Relaxed point defects in Ga2Al4O9 (P-3c1)

Each is one defect in a periodic cell, named by the atoms that it adds and removes. Nearby atoms may have rearranged, and its site needn't be the most stable one. Unless it was free, the lattice is the bulk crystal's, which may come from another functional.

One interstitial Cu atom (Al32CuGa16O72, charge +1), loosely relaxed in r2SCAN:
121
Lattice="9.669 0 0 4.8345 8.3736 0 0 0 13.1524" pbc="T T T"
Al 4.846 2.799 0.234
Al 9.667 2.847 0.241
Al 7.298 6.957 0.235
Al 12.066 6.961 0.235
O 3.09 0.124 1.072
O 7.907 0.096 1.115
O 5.796 1.445 1.077
O 0.973 1.519 1.144
O 3.198 2.64 1.074
O 8.022 2.62 1.075
O 5.53 4.299 1.077
O 10.369 4.322 1.077
O 3.396 5.637 1.077
O 8.23 5.617 1.076
O 5.638 6.792 1.113
O 10.427 6.823 1.075
Ga 4.83 0 1.908
Ga 2.424 4.194 1.911
Ga 7.261 4.185 1.91
Ga 14.477 8.359 2.197
Al 9.673 5.585 2.444
Al 2.431 1.411 2.455
Al 7.227 1.406 2.451
Al 4.84 5.552 2.45
O 1.54 0.017 3.332
O 4.074 1.325 3.285
O 8.873 1.329 3.34
O 1.655 2.867 3.301
O 6.482 2.868 3.286
O 3.947 4.178 3.287
O 8.785 4.186 3.283
O 6.49 5.511 3.294
O 11.323 5.514 3.285
O 4.075 7.013 3.341
O 8.901 7.05 3.281
O 11.198 8.372 3.295
Al 4.834 2.79 4.138
Al 9.67 2.806 4.145
Al 7.263 6.97 4.143
Al 12.07 6.969 4.148
Ga 4.833 0.001 4.672
Ga 2.418 4.184 4.674
Ga 7.25 4.185 4.673
Ga 0.001 0 4.797
O 5.598 1.559 5.493
O 10.44 1.566 5.516
O 3.386 2.744 5.496
O 8.217 2.751 5.5
O 5.518 4.067 5.494
O 10.354 4.073 5.498
O 8.02 5.742 5.495
O 12.844 5.737 5.502
O 5.805 6.922 5.514
O 10.631 6.929 5.496
O 7.942 8.254 5.497
O 12.763 8.256 5.514
Al 2.434 1.399 6.335
Al 7.239 1.406 6.332
Al 4.83 5.564 6.333
Al 9.668 5.581 6.336
Al 4.834 2.79 6.811
Al 9.673 2.807 6.813
Al 7.263 6.964 6.812
Al 12.07 6.972 6.814
O 1.743 0.114 7.632
O 6.557 0.118 7.644
O 8.697 1.449 7.631
O 6.483 2.63 7.65
O 6.287 5.619 7.646
O 4.064 6.806 7.632
O 3.871 1.443 7.65
O 1.656 2.631 7.65
O 4.148 4.297 7.652
O 8.984 4.304 7.653
O 11.117 5.627 7.653
O 8.905 6.812 7.65
Ga 0.001 -0.001 8.346
Ga 2.416 4.185 8.476
Ga 7.253 4.186 8.475
Ga 9.668 8.37 8.473
Al 2.429 1.4 9.004
Al 7.237 1.404 8.999
Al 4.834 5.564 9
Al 9.669 5.579 9.009
O 3.31 0 9.848
O 10.421 1.342 9.814
O 5.626 7.039 9.81
O 12.944 8.346 9.803
O 5.603 1.325 9.863
O 3.181 2.857 9.867
O 8.015 2.861 9.851
O 5.723 4.189 9.864
O 10.559 4.189 9.863
O 3.184 5.508 9.851
O 8.023 5.506 9.861
O 10.426 7.043 9.859
Al 4.839 2.792 10.703
Al 9.665 2.809 10.696
Al 7.278 6.97 10.692
Al 12.061 6.956 10.697
Ga 14.475 8.352 10.945
Ga 4.845 0.001 11.234
Ga 2.42 4.179 11.238
Ga 7.253 4.193 11.238
O 8.857 1.582 12.024
O 13.536 6.894 12.032
O 6.639 8.283 12.013
O 4.096 1.56 12.069
O 11.113 2.735 12.075
O 6.286 2.762 12.072
O 4.146 4.063 12.071
O 8.985 4.082 12.072
O 11.321 5.736 12.069
O 6.488 5.76 12.071
O 8.721 6.93 12.069
O 11.413 8.254 12.07
Al 2.474 1.431 12.907
Al 7.219 1.41 12.911
Al 4.84 5.552 12.909
Al 9.678 5.588 12.913
Cu 0.129 0.085 13.144

One interstitial Cu atom (Al32CuGa16O72, charge +3, atomic moments summing to 1.9 μB), loosely relaxed in r2SCAN:
121
Lattice="9.669 0 0 4.8345 8.3736 0 0 0 13.1524" pbc="T T T"
Al 9.67 2.793 0.212
Al 7.254 6.978 0.211
Al 12.085 6.976 0.212
O 3.103 0.149 1.084
O 7.916 0.126 1.075
O 0.985 1.454 1.076
O 5.695 1.458 1.07
O 7.989 2.612 1.083
O 3.25 2.711 1.069
O 5.559 4.203 1.069
O 10.318 4.297 1.083
O 3.412 5.612 1.083
O 8.231 5.663 1.082
O 5.604 6.793 1.075
O 10.457 6.787 1.083
Ga 7.349 4.223 1.893
Ga 12.006 4.252 1.893
Ga 9.652 8.27 1.895
Ga 4.834 8.373 1.894
Cu 4.834 2.791 2.181
Al 7.313 1.333 2.446
Al 2.332 1.372 2.447
Al 4.857 5.668 2.445
Al 9.668 5.582 2.453
O 6.331 0.003 3.282
O 8.922 1.326 3.281
O 4.039 1.438 3.292
O 6.405 2.78 3.292
O 1.672 2.889 3.282
O 4.059 4.158 3.292
O 8.762 4.179 3.293
O 6.5 5.481 3.281
O 11.338 5.497 3.293
O 8.906 7.069 3.294
O 13.728 7.063 3.282
O 6.356 8.357 3.282
Al 9.663 2.783 4.152
Al 7.248 6.985 4.153
Al 12.095 6.977 4.152
Al 4.833 2.791 4.492
Ga -0.001 0 4.693
Ga 7.283 4.237 4.729
Ga 12.026 4.19 4.73
Ga 9.695 8.321 4.729
O 10.433 1.567 5.485
O 8.184 2.736 5.475
O 10.316 4.068 5.497
O 12.877 5.72 5.475
O 8.034 5.778 5.498
O 5.809 6.929 5.485
O 10.656 6.9 5.498
O 7.945 8.291 5.475
O 12.764 8.252 5.484
O 5.578 1.523 5.566
O 3.363 2.781 5.565
O 5.56 4.07 5.565
Al 2.4 1.395 6.366
Al 7.261 1.381 6.365
Al 4.843 5.597 6.366
Al 9.669 5.582 6.368
Al 9.663 2.789 6.829
Al 7.253 6.983 6.829
Al 12.09 6.974 6.83
Al 4.834 2.791 6.982
O 1.726 0.115 7.645
O 8.705 1.438 7.645
O 8.98 4.303 7.65
O 11.121 5.626 7.649
O 4.07 6.82 7.644
O 8.905 6.818 7.649
O 6.572 0.107 7.653
O 3.858 1.432 7.682
O 1.64 2.629 7.652
O 6.5 2.625 7.682
O 4.146 4.317 7.682
O 6.29 5.639 7.654
Ga -0.001 0 8.472
Ga 7.264 4.202 8.477
Ga 12.066 4.19 8.476
Ga 9.676 8.355 8.476
Al 2.407 1.381 9.018
Al 7.269 1.393 9.02
Al 4.827 5.599 9.02
Al 9.669 5.581 9.026
O 5.602 1.311 9.83
O 3.168 2.866 9.83
O 5.732 4.196 9.83
O 8.138 0.003 9.866
O 0.768 1.323 9.866
O 8.026 2.862 9.861
O 10.552 4.187 9.866
O 8.021 5.515 9.865
O 12.846 5.52 9.86
O 5.597 7.048 9.866
O 10.435 7.043 9.865
O 8.134 8.365 9.86
Al 4.834 2.792 10.532
Al 9.671 2.79 10.69
Al 7.251 6.976 10.691
Al 12.086 6.978 10.69
Ga 0 0 11.208
Ga 7.27 4.194 11.207
Ga 12.07 4.199 11.207
Ga 9.666 8.353 11.207
O 4.028 1.551 12.004
O 6.312 2.712 12.004
O 4.164 4.109 12.004
O 8.932 1.556 12.075
O 11.148 2.756 12.09
O 8.979 4.065 12.08
O 6.483 5.715 12.09
O 11.327 5.743 12.08
O 8.702 6.937 12.079
O 13.524 6.956 12.075
O 6.551 8.234 12.075
O 11.377 8.275 12.091
Al 2.394 1.358 12.861
Al 7.297 1.393 12.859
Al 4.814 5.621 12.861
Al 9.669 5.582 12.889
Al 4.835 2.791 13.037

One interstitial Cu atom (Al32CuGa16O72, charge -1), loosely relaxed in r2SCAN:
121
Lattice="9.669 0 0 4.8345 8.3736 0 0 0 13.1524" pbc="T T T"
Ga 4.807 0.016 0.127
Al 4.785 2.874 0.225
Al 7.201 6.9 0.225
Al 12.171 6.982 0.224
Al 9.665 2.794 0.264
O 3.031 0.11 0.994
O 5.82 1.504 0.993
O 10.468 6.771 0.996
O 7.953 0.116 1.148
O 0.956 1.457 1.094
O 3.172 2.648 1.147
O 8.028 2.629 1.098
O 5.514 4.31 1.118
O 10.344 4.294 1.097
O 3.385 5.631 1.118
O 8.204 5.614 1.148
O 5.594 6.812 1.118
Ga 0.022 0.012 1.947
Ga 7.247 4.165 1.948
Ga 12.065 4.199 1.948
Cu 9.745 8.338 2.339
Al 2.472 1.397 2.468
Al 7.247 1.357 2.475
Al 4.833 5.582 2.479
Al 9.635 5.61 2.475
O 8.931 1.329 3.316
O 6.475 2.845 3.304
O 11.313 2.875 3.316
O 3.941 4.208 3.335
O 8.775 4.164 3.317
O 6.469 5.492 3.335
O 11.312 5.533 3.305
O 4.096 7.042 3.338
O 6.388 8.371 3.303
O 6.525 0.046 3.492
O 3.986 1.41 3.456
O 8.866 6.912 3.47
Al 4.829 2.813 4.182
Al 9.674 2.79 4.15
Al 7.229 6.958 4.185
Al 12.119 6.965 4.193
Ga 9.673 0.009 4.693
Ga 7.259 4.178 4.693
Ga 12.079 4.18 4.692
Ga 9.665 8.373 4.726
O 10.443 1.561 5.521
O 8.219 2.735 5.52
O 5.523 4.07 5.524
O 10.348 4.074 5.52
O 12.851 5.736 5.526
O 5.798 6.932 5.525
O 5.595 1.563 5.561
O 3.37 2.781 5.576
O 7.989 5.709 5.581
O 10.645 6.932 5.559
O 7.931 8.249 5.559
O 12.823 8.246 5.59
Al 2.416 1.401 6.362
Al 7.259 1.39 6.361
Al 4.835 5.58 6.364
Al 9.664 5.578 6.361
Al 4.834 2.797 6.843
Al 9.668 2.79 6.831
Al 7.245 6.972 6.844
Al 12.094 6.974 6.848
O 1.726 0.117 7.677
O 6.572 0.118 7.681
O 3.861 1.446 7.679
O 8.707 1.45 7.678
O 1.643 2.628 7.675
O 6.49 2.632 7.677
O 4.152 4.307 7.675
O 8.988 4.294 7.676
O 6.277 5.627 7.675
O 11.121 5.622 7.677
O 4.073 6.806 7.677
O 8.902 6.808 7.679
Ga 4.833 0 8.439
Ga 2.417 4.187 8.497
Ga 7.25 4.185 8.496
Ga 4.835 8.372 8.495
Al 2.407 1.401 9.035
Al 7.26 1.401 9.034
Al 4.833 5.582 9.033
Al 9.667 5.571 9.034
O 3.17 2.89 9.844
O 7.995 5.49 9.843
O 13.002 8.368 9.843
O 0.771 1.333 9.882
O 5.586 1.344 9.854
O 8.017 2.852 9.882
O 5.71 4.183 9.865
O 10.544 4.191 9.883
O 12.852 5.522 9.866
O 5.606 7.042 9.864
O 10.457 7.049 9.853
O 8.129 8.353 9.854
Al 4.811 2.818 10.733
Al 9.666 2.792 10.734
Al 7.236 6.948 10.733
Al 12.121 6.983 10.733
Ga 9.675 8.369 11.095
Ga 2.427 4.193 11.26
Ga 7.239 4.197 11.259
Ga 4.828 8.362 11.259
O 8.952 1.565 12.091
O 3.884 1.85 12.061
O 6.276 2.757 12.056
O 11.083 2.791 12.091
O 8.957 4.025 12.093
O 4.144 4.169 12.089
O 6.4 5.696 12.089
O 11.329 5.746 12.058
O 8.537 6.633 12.06
O 13.619 6.888 12.089
O 6.556 8.248 12.054
O 11.737 8.271 12.056
Al 2.34 1.434 12.905
Al 7.312 1.438 12.906
Al 9.667 5.508 12.908
Al 4.83 5.585 12.963

One interstitial Cu atom (Al32CuGa16O72, atomic moments summing to 0.9 μB), loosely relaxed in r2SCAN:
121
Lattice="9.669 0 0 4.8345 8.3736 0 0 0 13.1524" pbc="T T T"
Cu 4.735 0.268 0.146
Al 9.661 2.814 0.223
Al 4.844 2.888 0.246
Al 7.202 6.974 0.239
Al 12.098 6.97 0.248
O 2.838 0.121 1.074
O 7.916 0.134 1.08
O 0.903 1.49 1.073
O 5.937 1.702 1.076
O 3.189 2.63 1.069
O 8.075 2.685 1.081
O 10.357 4.254 1.081
O 5.532 4.364 1.074
O 3.392 5.619 1.073
O 8.217 5.65 1.079
O 10.542 6.624 1.103
O 5.556 6.833 1.07
Ga 9.661 0.026 1.896
Ga 2.416 4.185 1.898
Ga 7.257 4.201 1.901
Ga 9.719 8.274 2.23
Al 2.418 1.383 2.44
Al 7.254 1.435 2.435
Al 9.691 5.538 2.438
Al 4.832 5.597 2.437
O 1.517 0.003 3.316
O 8.898 1.332 3.295
O 1.659 2.857 3.293
O 6.492 2.886 3.321
O 3.952 4.192 3.284
O 8.783 4.185 3.299
O 6.485 5.522 3.287
O 11.332 5.501 3.322
O 13.736 7.054 3.291
O 6.416 0.036 3.394
O 4.033 1.328 3.396
O 8.92 6.974 3.395
Al 4.831 2.812 4.146
Al 9.673 2.791 4.13
Al 7.232 6.971 4.153
Al 12.11 6.968 4.161
Ga 9.668 0.009 4.669
Ga 7.252 4.188 4.674
Ga 12.084 4.186 4.669
Ga 4.828 0.022 4.819
O 5.607 1.582 5.536
O 10.43 1.566 5.503
O 8.221 2.75 5.505
O 3.379 2.766 5.523
O 5.517 4.083 5.507
O 10.352 4.073 5.503
O 8.001 5.737 5.524
O 12.852 5.745 5.507
O 5.794 6.936 5.507
O 10.641 6.934 5.531
O 7.92 8.258 5.534
O 12.789 8.258 5.527
Al 2.402 1.415 6.341
Al 7.269 1.406 6.344
Al 4.832 5.589 6.34
Al 9.663 5.574 6.338
Al 4.835 2.817 6.82
Al 9.665 2.799 6.811
Al 7.233 6.978 6.822
Al 12.095 6.976 6.823
O 6.573 0.124 7.647
O 3.859 1.46 7.644
O 8.897 6.815 7.645
O 1.725 0.126 7.657
O 8.701 1.453 7.66
O 1.644 2.638 7.655
O 6.486 2.64 7.66
O 4.146 4.315 7.657
O 8.98 4.308 7.657
O 6.277 5.636 7.659
O 11.117 5.63 7.655
O 4.067 6.821 7.659
Ga 4.829 0.011 8.384
Ga 9.665 0.007 8.477
Ga 7.245 4.197 8.479
Ga 12.084 4.195 8.477
Al 2.402 1.411 9.012
Al 7.257 1.412 9.013
Al 4.828 5.592 9.012
Al 9.662 5.576 9.008
O 5.586 1.336 9.826
O 3.179 2.879 9.846
O 10.45 7.05 9.821
O 8.132 8.365 9.82
O 8.13 0.008 9.856
O 10.424 1.34 9.854
O 8.014 2.878 9.856
O 5.715 4.202 9.853
O 10.551 4.195 9.856
O 8.008 5.529 9.853
O 12.851 5.52 9.856
O 5.585 7.057 9.851
Al 4.832 2.813 10.7
Al 9.661 2.808 10.704
Al 7.225 6.989 10.705
Al 12.099 6.974 10.711
Ga 9.675 8.347 11.034
Ga 9.648 0.02 11.234
Ga 7.251 4.214 11.239
Ga 12.083 4.195 11.239
O 3.997 1.605 11.996
O 6.273 2.775 12.024
O 11.324 5.753 12.037
O 8.701 6.917 12.045
O 6.542 8.268 12.021
O 8.893 1.58 12.056
O 11.103 2.763 12.055
O 4.146 4.102 12.072
O 8.98 4.093 12.061
O 6.471 5.762 12.068
O 13.529 6.947 12.069
O 11.414 8.283 12.052
Al 2.334 1.41 12.917
Al 7.268 1.461 12.921
Al 4.822 5.613 12.916
Al 9.689 5.574 12.928

One interstitial Cu atom (Al32CuGa16O72, charge +2, atomic moments summing to 1 μB), loosely relaxed in r2SCAN:
121
Lattice="9.669 0 0 4.8345 8.3736 0 0 0 13.1524" pbc="T T T"
Al 9.672 2.789 0.224
Al 7.258 6.987 0.219
Al 12.096 6.97 0.218
O 5.76 1.408 1.01
O 5.577 4.284 1.005
O 3.105 0.143 1.09
O 7.936 0.117 1.072
O 0.995 1.459 1.088
O 7.999 2.617 1.08
O 3.257 2.695 1.082
O 10.329 4.297 1.086
O 3.407 5.617 1.087
O 8.236 5.66 1.074
O 5.608 6.808 1.081
O 10.459 6.79 1.08
Ga 0.005 0.001 1.891
Ga 7.316 4.226 1.87
Ga 12.027 4.241 1.908
Ga 9.664 8.297 1.893
Cu 4.834 2.775 2.186
Al 7.298 1.344 2.43
Al 9.663 5.581 2.448
Al 2.36 1.363 2.474
Al 4.84 5.642 2.451
O 6.34 0 3.273
O 8.913 1.325 3.278
O 6.402 2.792 3.276
O 1.662 2.879 3.285
O 3.989 4.208 3.342
O 8.754 4.176 3.282
O 6.494 5.485 3.277
O 11.318 5.508 3.293
O 8.898 7.05 3.287
O 13.725 7.066 3.283
O 6.345 8.354 3.29
O 4.012 1.338 3.361
Al 9.661 2.785 4.142
Al 7.242 6.977 4.148
Al 12.085 6.984 4.146
Al 4.802 2.785 4.449
Ga 7.258 4.217 4.696
Ga 12.048 4.2 4.706
Ga 9.668 8.345 4.699
Ga 14.495 8.37 4.688
O 10.428 1.563 5.487
O 8.187 2.741 5.477
O 10.323 4.069 5.487
O 12.856 5.74 5.495
O 8.021 5.76 5.491
O 5.798 6.923 5.488
O 10.639 6.918 5.492
O 7.93 8.267 5.499
O 12.758 8.259 5.487
O 5.572 1.536 5.563
O 3.359 2.776 5.574
O 5.541 4.061 5.558
Al 2.396 1.39 6.363
Al 7.252 1.386 6.357
Al 4.832 5.594 6.359
Al 9.664 5.583 6.351
Al 9.661 2.79 6.819
Al 7.248 6.982 6.822
Al 12.085 6.977 6.822
Al 4.832 2.79 6.966
O 8.701 1.441 7.644
O 8.983 4.304 7.646
O 11.114 5.628 7.647
O 4.067 6.821 7.649
O 8.901 6.812 7.648
O 1.724 0.115 7.651
O 6.572 0.109 7.653
O 3.854 1.431 7.682
O 1.635 2.625 7.656
O 6.499 2.625 7.68
O 4.145 4.317 7.68
O 6.285 5.639 7.652
Ga 9.666 0.002 8.474
Ga 7.264 4.203 8.47
Ga 12.066 4.189 8.47
Ga 9.675 8.354 8.472
Al 2.407 1.382 9.023
Al 7.27 1.394 9.02
Al 4.83 5.6 9.02
Al 9.672 5.582 9.02
O 5.603 1.31 9.833
O 3.168 2.868 9.833
O 5.737 4.199 9.832
O 8.146 0.003 9.866
O 0.767 1.323 9.87
O 8.03 2.867 9.858
O 10.556 4.188 9.867
O 8.024 5.514 9.863
O 12.847 5.517 9.859
O 10.437 7.045 9.863
O 5.6 7.053 9.866
O 8.141 8.366 9.862
Al 4.837 2.793 10.553
Al 9.674 2.79 10.701
Al 7.254 6.979 10.699
Al 12.092 6.979 10.697
Ga 7.275 4.2 11.216
Ga 12.08 4.197 11.22
Ga 4.842 8.372 11.23
Ga 9.675 8.359 11.22
O 4.046 1.562 12.012
O 6.319 2.717 11.994
O 4.172 4.098 12.003
O 8.928 1.557 12.082
O 11.145 2.753 12.091
O 8.988 4.068 12.082
O 6.496 5.743 12.069
O 11.331 5.741 12.079
O 8.71 6.94 12.08
O 13.541 6.939 12.077
O 6.566 8.251 12.082
O 11.402 8.256 12.069
Al 2.415 1.377 12.889
Al 7.281 1.382 12.874
Al 4.841 5.603 12.884
Al 9.677 5.585 12.898
Al 4.867 2.799 13.078

One interstitial H atom (Al32Ga16HO72, charge +1), loosely relaxed in r2SCAN:
121
Lattice="9.669 0 0 4.8345 8.3736 0 0 0 13.1524" pbc="T T T"
Al 4.841 2.811 0.213
Al 9.664 2.799 0.221
Al 7.253 6.99 0.228
Al 12.073 6.982 0.215
O 3.183 2.667 1.037
O 3.114 0.137 1.06
O 7.905 0.122 1.065
O 0.972 1.44 1.073
O 5.79 1.457 1.069
O 8.019 2.629 1.079
O 5.52 4.324 1.074
O 10.353 4.304 1.068
O 8.213 5.637 1.076
O 3.389 5.657 1.08
O 10.431 6.817 1.071
O 5.614 6.864 1.116
Ga 9.608 0.032 1.858
Ga 7.251 4.192 1.894
Ga 12.084 4.222 1.891
Ga 9.681 8.371 1.895
Al 2.497 1.474 2.309
Al 7.234 1.402 2.431
Al 4.841 5.595 2.44
Al 9.66 5.578 2.425
O 4.079 1.342 3.263
O 8.917 1.291 3.279
O 1.661 2.843 3.263
O 6.488 2.866 3.286
O 3.946 4.196 3.28
O 8.779 4.18 3.281
O 6.489 5.527 3.288
O 11.311 5.499 3.277
O 8.907 7.043 3.286
O 13.748 7.074 3.298
O 11.196 8.371 3.282
O 1.674 0.087 3.352
H 1.667 0.734 4.119
Al 4.832 2.796 4.128
Al 9.669 2.785 4.109
Al 12.044 6.954 4.125
Al 7.304 6.91 4.181
Ga 4.839 0.004 4.666
Ga 2.419 4.173 4.665
Ga 7.251 4.156 4.666
Ga 14.355 8.305 4.743
O 10.478 1.475 5.411
O 5.59 1.559 5.492
O 3.374 2.732 5.491
O 8.231 2.711 5.484
O 10.35 4.036 5.486
O 5.517 4.068 5.49
O 8.008 5.719 5.504
O 12.844 5.744 5.483
O 5.792 6.935 5.479
O 10.611 6.908 5.487
O 7.945 8.245 5.506
O 12.692 8.248 5.512
Al 4.825 5.571 6.339
Al 9.662 5.564 6.341
Al 2.432 1.386 6.374
Al 7.224 1.4 6.356
Al 4.826 2.792 6.809
Al 9.652 2.796 6.815
Al 7.246 6.971 6.835
Al 12.059 6.968 6.822
O 8.705 1.431 7.628
O 1.634 2.616 7.63
O 6.48 2.629 7.645
O 4.135 4.299 7.643
O 8.968 4.296 7.644
O 6.273 5.627 7.646
O 11.108 5.615 7.644
O 4.057 6.818 7.635
O 1.723 0.11 7.651
O 6.549 0.113 7.659
O 3.861 1.443 7.655
O 8.896 6.809 7.653
Ga 7.239 4.186 8.483
Ga 12.074 4.178 8.477
Ga 9.657 8.37 8.484
Ga 14.491 8.368 8.482
Al 2.407 1.392 9.028
Al 7.239 1.392 9.023
Al 4.823 5.582 9.015
Al 9.657 5.582 9.018
O 8.131 0.001 9.858
O 5.59 1.328 9.859
O 10.423 1.327 9.856
O 3.17 2.864 9.854
O 8.007 2.859 9.854
O 5.713 4.189 9.856
O 10.546 4.185 9.852
O 8.005 5.512 9.861
O 12.841 5.516 9.854
O 5.589 7.048 9.857
O 10.424 7.046 9.858
O 8.128 8.373 9.861
Al 4.827 2.795 10.696
Al 9.657 2.795 10.699
Al 7.242 6.98 10.705
Al 12.077 6.98 10.699
Ga 4.83 0.001 11.238
Ga 9.656 0.004 11.237
Ga 7.243 4.199 11.244
Ga 12.079 4.195 11.235
O 4.068 1.567 12.056
O 8.897 1.56 12.073
O 11.111 2.749 12.059
O 6.283 2.756 12.068
O 4.144 4.084 12.063
O 8.974 4.076 12.068
O 11.315 5.747 12.067
O 6.476 5.757 12.083
O 8.697 6.938 12.071
O 13.534 6.94 12.074
O 6.557 8.263 12.064
O 11.393 8.264 12.064
Al 2.415 1.402 12.856
Al 7.241 1.404 12.901
Al 4.826 5.592 12.908
Al 9.662 5.586 12.903

One interstitial H atom (Al32Ga16HO72, charge -1), loosely relaxed in r2SCAN:
121
Lattice="9.669 0 0 4.8345 8.3736 0 0 0 13.1524" pbc="T T T"
H 4.828 0.012 0.004
Al 4.824 2.83 0.232
Al 9.664 2.802 0.234
Al 7.225 6.972 0.232
Al 12.106 6.978 0.233
O 2.952 0.118 1.132
O 7.932 0.127 1.086
O 0.93 1.468 1.083
O 5.862 1.584 1.133
O 3.175 2.64 1.086
O 8.041 2.658 1.083
O 5.522 4.326 1.088
O 10.349 4.279 1.083
O 3.386 5.627 1.089
O 8.215 5.639 1.086
O 10.51 6.702 1.135
O 5.581 6.825 1.088
Ga 4.828 0.012 1.666
Ga 9.662 0.017 1.911
Ga 7.255 4.196 1.91
Ga 12.074 4.193 1.911
Al 4.83 5.593 2.446
Al 2.412 1.391 2.453
Al 7.236 1.412 2.454
Al 9.675 5.598 2.455
O 1.503 0.015 3.316
O 6.361 0.002 3.269
O 4.071 1.341 3.268
O 8.889 1.339 3.301
O 6.498 2.889 3.316
O 11.317 2.859 3.301
O 3.949 4.194 3.294
O 8.786 4.202 3.301
O 6.481 5.528 3.295
O 11.323 5.5 3.317
O 8.892 7.062 3.269
O 13.728 7.054 3.296
Al 4.832 2.793 4.13
Al 9.664 2.8 4.139
Al 7.254 6.993 4.129
Al 12.074 6.99 4.13
Ga 4.83 0.011 4.591
Ga 9.663 0.009 4.676
Ga 7.247 4.2 4.676
Ga 12.084 4.196 4.675
O 5.593 1.561 5.492
O 10.43 1.565 5.508
O 3.377 2.751 5.504
O 8.211 2.757 5.508
O 5.515 4.082 5.506
O 10.352 4.082 5.509
O 8.017 5.755 5.505
O 12.848 5.754 5.506
O 5.796 6.941 5.505
O 10.625 6.947 5.492
O 7.939 8.269 5.492
O 12.765 8.271 5.504
Al 2.419 1.398 6.346
Al 7.237 1.404 6.346
Al 4.83 5.593 6.344
Al 9.667 5.602 6.347
Al 4.827 2.793 6.812
Al 9.664 2.801 6.814
Al 7.257 6.99 6.813
Al 12.075 6.996 6.812
O 1.729 0.123 7.655
O 6.554 0.125 7.668
O 3.867 1.448 7.667
O 8.698 1.453 7.653
O 1.646 2.639 7.653
O 6.477 2.639 7.655
O 4.142 4.312 7.65
O 8.98 4.312 7.654
O 6.282 5.638 7.65
O 11.116 5.643 7.656
O 4.064 6.827 7.651
O 8.901 6.834 7.668
Ga 9.665 0.012 8.482
Ga 7.247 4.196 8.481
Ga 12.079 4.198 8.483
Ga 4.828 0.012 8.567
Al 2.421 1.404 9.03
Al 7.241 1.4 9.029
Al 4.83 5.592 9.02
Al 9.662 5.601 9.03
O 8.157 0.005 9.843
O 3.171 2.895 9.844
O 7.995 5.506 9.843
O 3.298 0.018 9.891
O 5.603 1.333 9.892
O 10.433 1.339 9.863
O 8.012 2.867 9.864
O 5.709 4.19 9.858
O 10.545 4.2 9.864
O 12.846 5.532 9.858
O 5.603 7.055 9.858
O 10.422 7.055 9.893
Al 4.818 2.796 10.707
Al 9.664 2.801 10.712
Al 7.255 6.982 10.706
Al 12.083 7 10.705
Ga 9.666 0.004 11.249
Ga 7.24 4.201 11.25
Ga 12.087 4.203 11.249
Ga 4.829 0.012 11.491
O 3.985 1.689 12.028
O 8.631 6.814 12.026
O 11.541 8.276 12.025
O 8.913 1.569 12.072
O 6.28 2.756 12.075
O 11.106 2.768 12.071
O 4.143 4.116 12.076
O 8.972 4.068 12.071
O 6.45 5.737 12.077
O 11.316 5.756 12.075
O 13.562 6.926 12.076
O 6.56 8.267 12.075
Al 2.387 1.417 12.928
Al 7.268 1.421 12.928
Al 4.828 5.593 12.927
Al 9.666 5.567 12.928
